Relaxed structures from a DFT study of Cp adsorbed on Al-terminated θ-CuAl2(001)

They can include metastable forms and reference structures, such as a clean host or a free molecule. Learned potentials proposed many of the starting structures, and made any amorphous part.

A slab (Al64C5Cu24H5), relaxed in rev-vdW-DF2 with the first 48 atoms held:
98
Lattice="12.0884 0 0 0 12.0884 0 0 0 25" pbc="T T F"
Al 3.979 0.957 6
Al 10.023 0.957 6
Al 0.957 2.065 6
Al 7.001 2.065 6
Al 5.088 3.979 6
Al 11.132 3.979 6
Al 2.065 5.088 6
Al 8.11 5.088 6
Al 3.979 7.001 6
Al 10.023 7.001 6
Al 0.957 8.11 6
Al 7.001 8.11 6
Al 5.088 10.023 6
Al 11.132 10.023 6
Al 2.065 11.132 6
Al 8.11 11.132 6
Cu 0 0 7.218
Cu 6.044 0 7.218
Cu 3.022 3.022 7.218
Cu 9.066 3.022 7.218
Cu 0 6.044 7.218
Cu 6.044 6.044 7.218
Cu 3.022 9.066 7.218
Cu 9.066 9.066 7.218
Al 2.065 0.957 8.435
Al 8.11 0.957 8.435
Al 5.088 2.065 8.435
Al 11.132 2.065 8.435
Al 0.957 3.979 8.435
Al 7.001 3.979 8.435
Al 3.979 5.088 8.435
Al 10.023 5.088 8.435
Al 2.065 7.001 8.435
Al 8.11 7.001 8.435
Al 5.088 8.11 8.435
Al 11.132 8.11 8.435
Al 0.957 10.023 8.435
Al 7.001 10.023 8.435
Al 3.979 11.132 8.435
Al 10.023 11.132 8.435
Cu 0 0 9.653
Cu 6.044 0 9.653
Cu 3.022 3.022 9.653
Cu 9.066 3.022 9.653
Cu 0 6.044 9.653
Cu 6.044 6.044 9.653
Cu 3.022 9.066 9.653
Cu 9.066 9.066 9.653
Al 9.995 0.936 10.813
Al 3.955 0.954 10.807
Al 0.929 2.088 10.802
Al 6.989 2.083 10.798
Al 5.103 3.97 10.802
Al 2.086 5.123 10.814
Al 8.122 5.117 10.822
Al 3.993 7.021 10.81
Al 10.008 7.002 10.808
Al 0.946 8.115 10.813
Al 11.132 9.99 10.811
Al 2.059 11.135 10.834
Al 8.095 11.125 10.794
Al 11.124 3.99 10.851
Al 6.993 8.1 10.941
Al 5.126 9.988 10.882
Cu 6.021 0.01 12.104
Cu 3.026 3.048 12.114
Cu 9.081 3.037 12.131
Cu 0.007 6.041 12.124
Cu 6.057 6.032 12.094
Cu 3.037 9.09 12.146
Cu 9.028 9.051 12.133
Cu 12.069 12.064 12.124
Al 2.014 1.012 13.132
Al 8.124 0.974 13.089
Al 5.108 2.102 13.104
Al 11.172 2.082 13.102
Al 0.928 3.943 13.096
Al 6.979 3.949 13.101
Al 3.968 5.122 13.09
Al 9.906 5.242 13.067
Al 2.085 6.99 13.105
Al 0.847 9.912 13.082
Al 9.996 11.154 13.09
Al 3.863 11.267 13.055
Al 11.056 8.051 13.177
Al 4.915 7.923 13.286
Al 7.267 10.341 13.316
Al 8.019 7.066 13.415
C 5.887 8.379 15.012
C 6.523 9.784 15.141
C 7.105 7.46 15.242
H 5.829 10.589 15.43
H 6.862 6.452 15.615
H 5.162 8.245 15.845
C 7.703 9.581 16.009
C 8.033 8.261 16.061
H 8.275 10.395 16.46
H 8.906 7.852 16.571

A slab (Al64C5Cu24H5), relaxed in rev-vdW-DF2 with the first 48 atoms held:
98
Lattice="12.0884 0 0 0 12.0884 0 0 0 25" pbc="T T F"
Al 3.979 0.957 6
Al 10.023 0.957 6
Al 0.957 2.065 6
Al 7.001 2.065 6
Al 5.088 3.979 6
Al 11.132 3.979 6
Al 2.065 5.088 6
Al 8.11 5.088 6
Al 3.979 7.001 6
Al 10.023 7.001 6
Al 0.957 8.11 6
Al 7.001 8.11 6
Al 5.088 10.023 6
Al 11.132 10.023 6
Al 2.065 11.132 6
Al 8.11 11.132 6
Cu 0 0 7.218
Cu 6.044 0 7.218
Cu 3.022 3.022 7.218
Cu 9.066 3.022 7.218
Cu 0 6.044 7.218
Cu 6.044 6.044 7.218
Cu 3.022 9.066 7.218
Cu 9.066 9.066 7.218
Al 2.065 0.957 8.435
Al 8.11 0.957 8.435
Al 5.088 2.065 8.435
Al 11.132 2.065 8.435
Al 0.957 3.979 8.435
Al 7.001 3.979 8.435
Al 3.979 5.088 8.435
Al 10.023 5.088 8.435
Al 2.065 7.001 8.435
Al 8.11 7.001 8.435
Al 5.088 8.11 8.435
Al 11.132 8.11 8.435
Al 0.957 10.023 8.435
Al 7.001 10.023 8.435
Al 3.979 11.132 8.435
Al 10.023 11.132 8.435
Cu 0 0 9.653
Cu 6.044 0 9.653
Cu 3.022 3.022 9.653
Cu 9.066 3.022 9.653
Cu 0 6.044 9.653
Cu 6.044 6.044 9.653
Cu 3.022 9.066 9.653
Cu 9.066 9.066 9.653
Al 3.971 0.94 10.809
Al 9.991 0.921 10.803
Al 0.944 2.075 10.817
Al 7.002 2.071 10.817
Al 5.106 3.973 10.811
Al 11.141 3.966 10.817
Al 2.089 5.111 10.8
Al 8.11 5.1 10.818
Al 10.005 6.991 10.807
Al 0.948 8.131 10.81
Al 6.999 8.134 10.779
Al 5.113 10.021 10.78
Al 11.134 10.028 10.819
Al 2.079 11.133 10.818
Al 8.105 11.124 10.834
Al 3.99 7.012 10.859
Cu 6.063 0.003 12.12
Cu 3.021 3.018 12.115
Cu 9.06 3.022 12.138
Cu 12.084 6.043 12.115
Cu 6.038 6.09 12.142
Cu 3.069 9.061 12.143
Cu 9.068 9.083 12.118
Cu 0.002 12.082 12.138
Al 5.355 8.376 13.036
Al 2.119 0.908 13.086
Al 8.155 0.94 13.109
Al 5.113 2.099 13.082
Al 11.176 2.109 13.076
Al 0.942 3.965 13.097
Al 6.955 3.97 13.099
Al 3.944 5.111 13.101
Al 9.974 5.14 13.086
Al 2.089 6.967 13.101
Al 8.127 7.019 13.106
Al 11.166 8.135 13.077
Al 0.95 9.978 13.098
Al 10.036 11.146 13.147
Al 3.999 11.15 13.108
Al 7.252 10.275 13.434
C 7.741 10.761 15.582
C 7.599 0.106 15.721
H 9.603 9.496 15.724
C 9.155 10.489 15.692
H 6.65 0.638 15.779
C 8.87 0.674 15.827
C 9.839 11.705 15.799
H 9.09 1.735 15.943
H 6.981 10.058 15.935
H 10.916 11.826 15.916

A slab (Al64C5Cu24H5), relaxed in rev-vdW-DF2 with the first 48 atoms held:
98
Lattice="12.0884 0 0 0 12.0884 0 0 0 25" pbc="T T F"
Al 3.979 0.957 6
Al 10.023 0.957 6
Al 0.957 2.065 6
Al 7.001 2.065 6
Al 5.088 3.979 6
Al 11.132 3.979 6
Al 2.065 5.088 6
Al 8.11 5.088 6
Al 3.979 7.001 6
Al 10.023 7.001 6
Al 0.957 8.11 6
Al 7.001 8.11 6
Al 5.088 10.023 6
Al 11.132 10.023 6
Al 2.065 11.132 6
Al 8.11 11.132 6
Cu 0 0 7.218
Cu 6.044 0 7.218
Cu 3.022 3.022 7.218
Cu 9.066 3.022 7.218
Cu 0 6.044 7.218
Cu 6.044 6.044 7.218
Cu 3.022 9.066 7.218
Cu 9.066 9.066 7.218
Al 2.065 0.957 8.435
Al 8.11 0.957 8.435
Al 5.088 2.065 8.435
Al 11.132 2.065 8.435
Al 0.957 3.979 8.435
Al 7.001 3.979 8.435
Al 3.979 5.088 8.435
Al 10.023 5.088 8.435
Al 2.065 7.001 8.435
Al 8.11 7.001 8.435
Al 5.088 8.11 8.435
Al 11.132 8.11 8.435
Al 0.957 10.023 8.435
Al 7.001 10.023 8.435
Al 3.979 11.132 8.435
Al 10.023 11.132 8.435
Cu 0 0 9.653
Cu 6.044 0 9.653
Cu 3.022 3.022 9.653
Cu 9.066 3.022 9.653
Cu 0 6.044 9.653
Cu 6.044 6.044 9.653
Cu 3.022 9.066 9.653
Cu 9.066 9.066 9.653
Al 3.978 0.935 10.829
Al 10.013 0.959 10.807
Al 0.942 2.08 10.825
Al 6.998 2.08 10.808
Al 5.112 3.962 10.798
Al 2.063 5.097 10.806
Al 8.107 5.113 10.79
Al 3.972 6.996 10.78
Al 9.997 7.003 10.79
Al 0.941 8.112 10.808
Al 11.148 9.999 10.798
Al 2.086 11.131 10.83
Al 8.114 11.138 10.781
Al 11.121 3.989 10.873
Al 5.128 9.982 10.869
Al 7.003 8.107 10.967
Cu 3.024 3.004 12.117
Cu 9.08 3.07 12.139
Cu 6.049 6.049 12.112
Cu 12.039 6.03 12.138
Cu 3.025 9.064 12.128
Cu 9.059 9.061 12.113
Cu 0.017 12.086 12.117
Cu 6.044 12.086 12.127
Al 2.139 0.882 13.092
Al 8.162 0.982 13.081
Al 5.145 2.127 13.095
Al 11.17 2.087 13.115
Al 0.934 3.94 13.115
Al 7.003 4 13.132
Al 3.93 5.075 13.057
Al 9.749 5.36 13.058
Al 2.039 6.947 13.081
Al 11.11 8.108 13.132
Al 0.895 9.965 13.095
Al 10.032 11.179 13.058
Al 3.995 11.114 13.19
Al 4.772 7.806 13.303
Al 7.296 10.334 13.301
Al 7.869 7.239 13.566
C 5.433 7.975 15.233
C 6.97 8.136 15.204
C 7.122 9.675 15.231
H 5.071 7.042 15.691
H 8.053 10.042 15.691
C 4.904 9.229 15.806
C 5.865 10.196 15.804
H 7.407 7.704 16.128
H 3.87 9.364 16.13
H 5.723 11.23 16.128

A slab (Al64C5Cu24H5), relaxed in rev-vdW-DF2 with the first 48 atoms held:
98
Lattice="12.0884 0 0 0 12.0884 0 0 0 25" pbc="T T F"
Al 3.979 0.957 6
Al 10.023 0.957 6
Al 0.957 2.065 6
Al 7.001 2.065 6
Al 5.088 3.979 6
Al 11.132 3.979 6
Al 2.065 5.088 6
Al 8.11 5.088 6
Al 3.979 7.001 6
Al 10.023 7.001 6
Al 0.957 8.11 6
Al 7.001 8.11 6
Al 5.088 10.023 6
Al 11.132 10.023 6
Al 2.065 11.132 6
Al 8.11 11.132 6
Cu 0 0 7.218
Cu 6.044 0 7.218
Cu 3.022 3.022 7.218
Cu 9.066 3.022 7.218
Cu 0 6.044 7.218
Cu 6.044 6.044 7.218
Cu 3.022 9.066 7.218
Cu 9.066 9.066 7.218
Al 2.065 0.957 8.435
Al 8.11 0.957 8.435
Al 5.088 2.065 8.435
Al 11.132 2.065 8.435
Al 0.957 3.979 8.435
Al 7.001 3.979 8.435
Al 3.979 5.088 8.435
Al 10.023 5.088 8.435
Al 2.065 7.001 8.435
Al 8.11 7.001 8.435
Al 5.088 8.11 8.435
Al 11.132 8.11 8.435
Al 0.957 10.023 8.435
Al 7.001 10.023 8.435
Al 3.979 11.132 8.435
Al 10.023 11.132 8.435
Cu 0 0 9.653
Cu 6.044 0 9.653
Cu 3.022 3.022 9.653
Cu 9.066 3.022 9.653
Cu 0 6.044 9.653
Cu 6.044 6.044 9.653
Cu 3.022 9.066 9.653
Cu 9.066 9.066 9.653
Al 3.972 0.937 10.811
Al 10.021 0.931 10.78
Al 0.94 2.075 10.808
Al 5.112 3.955 10.8
Al 11.133 3.965 10.818
Al 2.075 5.101 10.817
Al 8.13 5.096 10.811
Al 3.966 6.992 10.817
Al 10.027 6.998 10.818
Al 0.922 8.143 10.804
Al 6.992 8.127 10.807
Al 5.1 10.022 10.818
Al 11.126 10.029 10.833
Al 2.071 11.129 10.818
Al 8.134 11.134 10.779
Al 7.012 2.054 10.859
Cu 6.09 0.006 12.142
Cu 3.018 3.024 12.115
Cu 9.061 2.975 12.142
Cu 6.044 6.049 12.115
Cu 12.082 6.042 12.137
Cu 3.022 9.072 12.139
Cu 9.085 9.066 12.119
Cu 0.005 12.071 12.117
Al 8.376 0.689 13.037
Al 2.1 0.932 13.081
Al 11.15 2.046 13.107
Al 5.111 2.1 13.101
Al 0.908 3.925 13.086
Al 6.966 3.955 13.101
Al 3.965 5.103 13.096
Al 9.977 5.095 13.097
Al 2.108 6.956 13.076
Al 8.136 6.968 13.079
Al 11.154 8.103 13.135
Al 5.139 8.158 13.087
Al 0.946 9.986 13.12
Al 7.018 10.006 13.106
Al 3.97 11.177 13.099
Al 10.28 10.885 13.433
C 10.792 10.42 15.58
H 9.481 8.594 15.738
C 10.485 9.016 15.704
C 0.143 10.527 15.707
C 11.683 8.3 15.804
C 0.677 9.241 15.82
H 0.7 11.462 15.763
H 11.775 7.221 15.925
H 1.733 8.994 15.933
H 10.114 11.203 15.932

A slab (Al64C5Cu24H5), relaxed in rev-vdW-DF2 with the first 48 atoms held:
98
Lattice="12.0884 0 0 0 12.0884 0 0 0 25" pbc="T T F"
Al 3.979 0.957 6
Al 10.023 0.957 6
Al 0.957 2.065 6
Al 7.001 2.065 6
Al 5.088 3.979 6
Al 11.132 3.979 6
Al 2.065 5.088 6
Al 8.11 5.088 6
Al 3.979 7.001 6
Al 10.023 7.001 6
Al 0.957 8.11 6
Al 7.001 8.11 6
Al 5.088 10.023 6
Al 11.132 10.023 6
Al 2.065 11.132 6
Al 8.11 11.132 6
Cu 0 0 7.218
Cu 6.044 0 7.218
Cu 3.022 3.022 7.218
Cu 9.066 3.022 7.218
Cu 0 6.044 7.218
Cu 6.044 6.044 7.218
Cu 3.022 9.066 7.218
Cu 9.066 9.066 7.218
Al 2.065 0.957 8.435
Al 8.11 0.957 8.435
Al 5.088 2.065 8.435
Al 11.132 2.065 8.435
Al 0.957 3.979 8.435
Al 7.001 3.979 8.435
Al 3.979 5.088 8.435
Al 10.023 5.088 8.435
Al 2.065 7.001 8.435
Al 8.11 7.001 8.435
Al 5.088 8.11 8.435
Al 11.132 8.11 8.435
Al 0.957 10.023 8.435
Al 7.001 10.023 8.435
Al 3.979 11.132 8.435
Al 10.023 11.132 8.435
Cu 0 0 9.653
Cu 6.044 0 9.653
Cu 3.022 3.022 9.653
Cu 9.066 3.022 9.653
Cu 0 6.044 9.653
Cu 6.044 6.044 9.653
Cu 3.022 9.066 9.653
Cu 9.066 9.066 9.653
Al 3.959 0.965 10.771
Al 7 2.05 10.841
Al 11.139 3.946 10.764
Al 5.088 3.955 10.816
Al 2.05 5.084 10.848
Al 8.131 5.084 10.822
Al 3.961 6.996 10.818
Al 10.031 6.995 10.835
Al 0.951 8.14 10.779
Al 7.004 8.13 10.823
Al 11.135 10.038 10.837
Al 8.142 11.146 10.767
Al 2.072 11.154 10.79
Al 10.049 0.949 10.864
Al 0.944 2.042 10.855
Al 5.093 10.038 10.852
Cu 6.031 0.004 12.134
Cu 0.004 6.046 12.131
Cu 6.052 6.042 12.128
Cu 3.039 9.118 12.144
Cu 0.013 12.074 12.061
Cu 2.953 3.02 12.158
Cu 9.064 2.966 12.153
Cu 9.123 9.073 12.155
Al 8.237 0.734 13.021
Al 0.697 3.827 13.02
Al 11.326 8.228 13.027
Al 3.794 11.387 13.012
Al 5.021 2.061 13.138
Al 6.919 3.9 13.082
Al 10.038 5.028 13.132
Al 3.923 5.148 13.089
Al 8.194 6.921 13.082
Al 2.081 7.037 13.118
Al 5.174 8.181 13.084
Al 7.053 10.036 13.126
Al 1.069 10.175 13.29
Al 10.23 10.997 13.43
Al 1.814 1.113 13.461
Al 10.96 1.846 13.477
C 11.408 0.897 15.247
C 0.876 0.864 15.324
C 10.965 11.493 15.318
C 0.102 10.748 15.67
C 1.208 11.562 15.689
H 1.321 1.621 15.989
H 0.107 9.701 15.979
H 2.209 11.23 15.977
H 10.123 11.3 16.002
H 10.986 1.468 16.093
